Relaxed structures from a DFT study of acetone adsorbed on amorphous Si2N2O with 1.7 NH2, 3.4 OH and 3.4 NH per nm²

They can include metastable forms and reference structures, such as a clean host or a free molecule. Learned potentials proposed many of the starting structures, and made any amorphous part.

A slab (C3H30N38O19Si35), relaxed in r2SCAN+rVV10 with the first 43 atoms held:
125
Lattice="10.922 0 0 0.0679 10.7905 0 0 0 33" pbc="T T F"
H 0.708 9.594 5
H 10.115 7.177 5.79
N 0.896 10.101 5.853
H 7.609 5.787 5.981
H 4.85 7.588 6.139
H 3.106 3.447 6.18
H 0.412 4.178 6.151
H 6.426 8.573 6.28
H 3.903 5.499 6.486
H 7.761 3.693 6.649
O 9.733 1.228 6.785
H 4.053 0.94 6.923
N 7.094 8.241 6.956
Si 10.594 10.637 6.956
N 2.712 3.195 7.079
Si 4.576 6.609 7.206
Si 7.427 6.565 7.23
Si 10.137 7.73 7.165
N 9.49 9.339 7.226
N 7.232 0.273 7.261
Si 1.631 9.395 7.302
H 3.095 9.39 7.338
N 7.762 3.068 7.436
Si 1.142 3.917 7.402
H 6.286 0.528 7.525
Si 8.35 1.5 7.583
N 0.922 7.84 7.628
Si 3.59 1.934 7.909
Si 7.85 9.495 7.861
N 6.018 6.035 8.082
N 8.939 6.819 8.06
N 0.775 10.541 8.269
N 3.588 7.161 8.469
O 0.424 2.97 8.571
N 1.164 5.246 8.554
Si 1.85 6.815 8.665
O 4.874 2.335 8.835
O 2.588 1.441 9.069
Si 8.107 3.356 9.133
N 8.503 1.684 9.304
N 9.365 4.446 9.44
Si 9.002 6.091 9.548
Si 0.161 4.258 9.594
Si 1.461 0.438 9.605
N 7.651 9.649 9.607
Si 6.168 5.468 9.734
N 6.687 3.827 9.952
Si 7.763 0.528 10.239
Si 3.836 7.174 10.189
Si 5.574 2.562 10.281
O 10.338 6.595 10.302
N 2.103 7.249 10.349
O 2.45 10.031 10.263
N 7.532 6.294 10.404
O 4.794 5.886 10.496
N 0.436 1.038 10.886
N 6.259 1.095 10.931
O 4.385 8.376 11.14
Si 1.804 8.777 11.059
N 0.132 9.1 11.054
O 4.613 3.34 11.313
N 0.404 4.018 11.329
Si 7.95 9.208 11.322
N 8.796 10.728 11.522
Si 10.411 7.641 11.553
Si 10.46 10.603 11.657
Si 0.828 2.416 11.863
N 8.815 7.912 11.972
Si 7.984 6.402 12.067
N 2.444 2.253 12.344
Si 5.924 0.203 12.429
N 6.624 9.361 12.412
Si 3.691 3.385 12.608
Si 10.746 5.087 12.723
N 0.358 6.757 12.719
N 2.307 8.697 12.712
Si 3.987 8.994 12.655
N 4.31 10.709 12.752
N 8.985 5.188 12.854
O 3.228 4.848 13.098
O 10.905 2.13 13.273
N 6.838 6.47 13.286
O 10.717 10.446 13.284
Si 3.239 1.14 13.423
O 6.623 1.102 13.612
Si 6.444 8.12 13.704
Si 1.376 7.697 13.772
N 4.344 2.437 13.915
O 6.663 3.843 14.011
N 4.767 8.243 13.956
N 0.672 4.538 14.124
Si 7.723 5.11 14.144
Si 0.322 0.835 14.218
H 0.582 3.541 14.269
Si 6.004 2.401 14.376
H 4.259 7.469 14.376
N 2.005 0.671 14.521
Si 2.293 5.039 14.451
H 10.744 9.061 14.526
N 2.34 6.699 14.781
O 0.512 8.503 14.908
O 7.354 8.591 14.981
H 2.28 10.724 15.187
H 9.886 3.905 15.308
H 3.399 3.415 15.406
N 8.897 4.032 15.5
H 7.671 7.809 15.462
H 9.541 0.587 15.607
O 10.449 0.908 15.633
O 7.759 5.926 15.629
O 2.87 4.177 15.703
H 8.467 3.159 15.803
H 10.365 6.282 15.796
H 2.244 6.945 15.758
N 6.343 2.063 16.028
H 6.307 1.08 16.268
C 8.645 5.152 16.441
H 5.873 2.597 16.744
C 9.907 5.942 16.723
H 10.629 5.336 17.275
H 9.654 6.819 17.319
H 7.008 4.216 17.475
C 7.943 4.72 17.71
H 8.575 4.05 18.294
H 7.716 5.601 18.311

A slab (C3H30N38O19Si35), relaxed in r2SCAN+rVV10 with the first 43 atoms held:
125
Lattice="10.922 0 0 0.0679 10.7905 0 0 0 33" pbc="T T F"
H 0.708 9.594 5
H 10.115 7.177 5.79
N 0.896 10.101 5.853
H 7.609 5.787 5.981
H 4.85 7.588 6.139
H 3.106 3.447 6.18
H 0.412 4.178 6.151
H 6.426 8.573 6.28
H 3.903 5.499 6.486
H 7.761 3.693 6.649
O 9.733 1.228 6.785
H 4.053 0.94 6.923
N 7.094 8.241 6.956
Si 10.594 10.637 6.956
N 2.712 3.195 7.079
Si 4.576 6.609 7.206
Si 7.427 6.565 7.23
Si 10.137 7.73 7.165
N 9.49 9.339 7.226
N 7.232 0.273 7.261
Si 1.631 9.395 7.302
H 3.095 9.39 7.338
N 7.762 3.068 7.436
Si 1.142 3.917 7.402
H 6.286 0.528 7.525
Si 8.35 1.5 7.583
N 0.922 7.84 7.628
Si 3.59 1.934 7.909
Si 7.85 9.495 7.861
N 6.018 6.035 8.082
N 8.939 6.819 8.06
N 0.775 10.541 8.269
N 3.588 7.161 8.469
O 0.424 2.97 8.571
N 1.164 5.246 8.554
Si 1.85 6.815 8.665
O 4.874 2.335 8.835
O 2.588 1.441 9.069
Si 8.107 3.356 9.133
N 8.503 1.684 9.304
N 9.365 4.446 9.44
Si 9.002 6.091 9.548
Si 0.161 4.258 9.594
Si 1.457 0.44 9.61
N 7.657 9.658 9.608
Si 6.165 5.468 9.731
N 6.688 3.83 9.952
Si 3.832 7.172 10.187
Si 7.769 0.537 10.255
Si 5.568 2.568 10.287
O 10.338 6.611 10.287
N 2.101 7.255 10.347
O 2.45 10.034 10.271
N 7.524 6.311 10.395
O 4.796 5.889 10.498
N 0.431 1.035 10.894
N 6.267 1.11 10.962
O 4.388 8.369 11.139
Si 1.809 8.78 11.069
N 0.139 9.108 11.091
O 4.593 3.363 11.29
N 0.417 4.015 11.323
Si 7.962 9.206 11.311
N 8.797 10.725 11.535
Si 10.428 7.636 11.554
Si 10.464 10.613 11.695
Si 0.83 2.415 11.873
Si 8.01 6.415 12.04
N 8.829 7.917 11.974
N 2.452 2.229 12.319
Si 5.922 0.177 12.436
N 6.624 9.331 12.39
Si 3.681 3.372 12.595
Si 10.742 5.064 12.714
N 0.368 6.731 12.701
N 2.316 8.67 12.72
Si 3.99 8.973 12.657
N 4.311 10.681 12.743
N 8.983 5.152 12.759
O 3.179 4.818 13.104
O 10.905 2.145 13.272
N 6.885 6.458 13.309
O 10.701 10.476 13.333
Si 3.246 1.125 13.402
O 6.608 0.988 13.694
Si 6.452 8.103 13.688
O 6.733 3.711 13.76
Si 1.383 7.658 13.769
N 4.364 2.418 13.875
Si 7.684 5.019 13.967
N 4.782 8.208 13.951
N 0.611 4.563 14.153
Si 0.329 0.883 14.253
Si 6.016 2.363 14.354
H 4.261 7.447 14.382
H 10.844 9.132 14.444
N 2.021 0.667 14.499
Si 2.248 4.999 14.463
H 0.31 3.699 14.574
N 2.353 6.668 14.784
O 0.5 8.481 14.877
O 7.398 8.553 14.95
H 7.474 9.511 15.045
H 2.294 10.741 15.186
H 3.335 3.356 15.425
N 8.133 5.067 15.594
O 10.574 0.983 15.705
O 2.827 4.133 15.712
H 2.219 6.91 15.759
H 9.667 0.678 15.908
H 8.924 5.62 15.885
N 6.3 2.253 16.023
H 8.036 4.214 16.127
H 6.723 1.424 16.415
H 5.813 2.814 16.701
O 8.298 10.748 16.665
H 10.007 8.485 16.814
C 8.439 9.759 17.379
C 9.789 9.176 17.637
H 6.328 9.512 17.637
H 10.556 9.948 17.605
H 7.288 8.013 17.73
C 7.259 9.074 17.988
H 9.822 8.616 18.571
H 7.326 9.145 19.078

A slab (C3H30N38O19Si35), relaxed in r2SCAN+rVV10 with the first 43 atoms held:
125
Lattice="10.922 0 0 0.0679 10.7905 0 0 0 33" pbc="T T F"
H 0.708 9.594 5
H 10.115 7.177 5.79
N 0.896 10.101 5.853
H 7.609 5.787 5.981
H 4.85 7.588 6.139
H 3.106 3.447 6.18
H 0.412 4.178 6.151
H 6.426 8.573 6.28
H 3.903 5.499 6.486
H 7.761 3.693 6.649
O 9.733 1.228 6.785
H 4.053 0.94 6.923
N 7.094 8.241 6.956
Si 10.594 10.637 6.956
N 2.712 3.195 7.079
Si 4.576 6.609 7.206
Si 7.427 6.565 7.23
Si 10.137 7.73 7.165
N 9.49 9.339 7.226
N 7.232 0.273 7.261
Si 1.631 9.395 7.302
H 3.095 9.39 7.338
N 7.762 3.068 7.436
Si 1.142 3.917 7.402
H 6.286 0.528 7.525
Si 8.35 1.5 7.583
N 0.922 7.84 7.628
Si 3.59 1.934 7.909
Si 7.85 9.495 7.861
N 6.018 6.035 8.082
N 8.939 6.819 8.06
N 0.775 10.541 8.269
N 3.588 7.161 8.469
O 0.424 2.97 8.571
N 1.164 5.246 8.554
Si 1.85 6.815 8.665
O 4.874 2.335 8.835
O 2.588 1.441 9.069
Si 8.107 3.356 9.133
N 8.503 1.684 9.304
N 9.365 4.446 9.44
Si 9.002 6.091 9.548
Si 0.161 4.258 9.594
Si 1.458 0.44 9.608
N 7.652 9.654 9.612
Si 6.161 5.465 9.727
N 6.687 3.828 9.953
Si 7.766 0.533 10.25
Si 3.833 7.178 10.19
Si 5.57 2.564 10.285
O 10.333 6.603 10.3
N 2.101 7.253 10.348
O 2.446 10.031 10.27
N 7.523 6.303 10.385
O 4.795 5.891 10.496
N 0.436 1.041 10.89
N 6.264 1.105 10.953
O 4.385 8.375 11.148
Si 1.8 8.777 11.067
N 0.128 9.103 11.068
O 4.605 3.363 11.298
N 0.405 4.02 11.328
Si 7.953 9.21 11.327
N 8.798 10.727 11.533
Si 10.412 7.64 11.559
Si 10.464 10.611 11.675
Si 0.831 2.421 11.871
Si 7.986 6.402 12.032
N 8.811 7.908 11.977
N 2.452 2.25 12.334
Si 5.926 0.195 12.444
N 6.629 9.349 12.424
Si 3.686 3.392 12.598
Si 10.73 5.078 12.726
N 0.349 6.748 12.718
N 2.303 8.685 12.72
Si 3.979 8.992 12.662
N 8.961 5.154 12.797
N 4.311 10.704 12.752
O 3.197 4.844 13.098
O 10.909 2.137 13.274
N 6.82 6.455 13.255
O 10.726 10.459 13.3
Si 3.251 1.147 13.416
O 6.623 1.055 13.658
Si 6.436 8.11 13.708
Si 1.366 7.683 13.783
N 4.374 2.449 13.885
Si 7.681 5.134 14.039
N 4.767 8.243 13.963
O 6.804 3.757 14.067
N 0.628 4.559 14.144
Si 0.339 0.855 14.228
Si 6.014 2.364 14.41
H 0.42 3.62 14.445
H 4.243 7.498 14.417
N 2.025 0.681 14.518
Si 2.26 5.025 14.457
H 10.756 9.075 14.542
N 2.342 6.688 14.788
O 0.506 8.49 14.915
O 7.355 8.483 15.007
H 2.301 10.752 15.201
H 3.36 3.387 15.416
H 7.817 7.711 15.368
O 8.112 5.668 15.496
H 9.573 0.74 15.677
O 10.514 0.938 15.66
O 2.839 4.156 15.701
H 2.194 6.919 15.764
N 6.239 2.043 16.076
H 9.761 3.509 16.11
H 6.178 1.074 16.355
H 8.166 3.076 16.427
H 10.593 5.742 16.393
N 8.937 3.691 16.666
H 5.801 2.628 16.773
C 8.597 5.057 16.774
C 9.817 5.878 17.147
H 9.569 6.938 17.193
H 6.572 4.683 17.41
C 7.445 5.245 17.746
H 7.167 6.297 17.802
H 10.196 5.554 18.116
H 7.732 4.894 18.737
